Relaxed structures from a DFT study of the gas-phase oxidative addition Pt(CH3)2 + N2H4 → Pt(CH3)2(NH2)2

They can include metastable forms and fragments. Learned potentials proposed many of the starting structures.

A free molecule (2 C, 10 H, 2 N and 1 Pt atoms, singlet), relaxed in ωB97X-D3(BJ):
15
pbc="F F F"
Pt -0.036 0.042 0.64
C -0.557 1.193 -0.955
H -1.03 2.121 -0.601
H 0.319 1.437 -1.573
H -1.279 0.618 -1.552
C 0.653 -1.304 -0.72
H 1.442 -0.807 -1.302
H 1.075 -2.174 -0.196
H -0.15 -1.634 -1.396
N 0.767 1.705 1.217
H 0.729 2.574 0.702
H 1.642 1.646 1.723
N -0.913 -1.536 1.337
H -0.822 -2.465 0.948
H -1.84 -1.417 1.726

The reactants' complex (2 C, 10 H, 2 N and 1 Pt atoms, singlet), relaxed in ωB97X-D3(BJ):
15
pbc="F F F"
Pt -0.239 -0.657 -0.253
C -0.004 -1.467 -2.078
H 0.967 -1.216 -2.54
H -0.045 -2.572 -1.978
H -0.802 -1.171 -2.783
C -0.092 1.208 -0.932
H 0.748 1.718 -0.425
H -1.031 1.749 -0.713
H 0.084 1.239 -2.017
N -0.473 0.163 1.773
H -0.539 1.173 1.663
H -1.342 -0.157 2.187
N 0.592 -0.214 2.655
H 0.749 0.505 3.354
H 1.426 -0.302 2.086

An intermediate (2 C, 10 H, 2 N and 1 Pt atoms, singlet), relaxed in ωB97X-D3(BJ):
15
pbc="F F F"
Pt -0.003 0.044 -0.065
C 0.106 -0.315 -2.039
H -0.821 -0.016 -2.557
H 0.259 -1.397 -2.212
H 0.943 0.228 -2.51
C -0.223 1.972 -0.584
H -0.353 2.589 0.324
H 0.662 2.348 -1.127
H -1.103 2.128 -1.231
N 0.258 -1.692 1.371
H -0.255 -2.518 1.662
H 1.252 -1.86 1.475
N -0.101 -0.518 2.133
H -1.08 -0.579 2.387
H 0.459 -0.413 2.974
